Relaxed point defects in Mo6GaZn3N2 (R32)

Each is one defect in a periodic cell, named by the atoms that it adds and removes. Nearby atoms may have rearranged, and its site needn't be the most stable one. Unless it was free, the lattice is the bulk crystal's, which may come from another functional.

One N vacancy (Ga4Mo24N7Zn12), relaxed in r2SCAN:
47
Lattice="4.7959 -2.7689 7.8267 -4.7959 -2.7689 7.8267 0 -5.5378 -7.8267" pbc="T T T"
Ga 0.007 -5.541 -4.252
N -1.163 -7.596 -1.979
Mo -1.604 -5.538 -1.957
Mo 0.901 -4.223 -2.015
Mo 0.901 -6.852 -1.898
N -1.163 -3.479 -1.935
Mo 2.72 -4.9 -0.101
N 4.755 -8.279 -0.009
Ga 0.007 -5.535 0.339
Zn 1.75 -7.334 0.766
Zn -2.427 -6.157 0.758
Zn 0.68 -3.137 0.756
Mo 4.393 -6.699 1.327
Mo -1.154 -1.165 1.358
N -1.199 -8.991 2.012
N -2.388 -2.769 1.957
Mo -0.403 -7.145 2.586
Mo 1.579 -5.059 2.601
Mo -1.154 -4.372 2.555
Zn -3.045 -6.511 3.147
Zn 2.369 -7.687 3.155
Zn 0.68 -2.401 3.157
N -0.041 -5.565 3.922
Mo 4.015 -5.503 3.911
Mo -2.065 -2.079 3.924
Mo -2.076 -8.944 4.014
Zn 0.667 -8.668 4.678
Zn -3.041 -4.573 4.678
Zn 2.367 -3.36 4.686
Mo -0.39 -3.938 5.248
Mo -1.236 -6.799 5.291
Mo 1.599 -5.976 5.257
Mo -1.236 -9.814 6.449
Mo 4.406 -4.368 6.492
Mo -3.197 -2.33 6.483
Zn 0.667 -7.945 7.062
Zn -2.428 -4.946 7.054
Zn 1.755 -3.734 7.062
Ga -0.008 -5.543 7.471
Mo 2.731 -6.228 7.816
Mo -0.781 -2.803 7.829
Mo -3.217 -3.248 9.139
N -1.199 -7.622 9.728
Mo 0.814 -4.14 9.726
Mo 0.814 -6.935 9.84
Mo -1.613 -5.538 9.783
Ga -0.008 -5.532 12.096
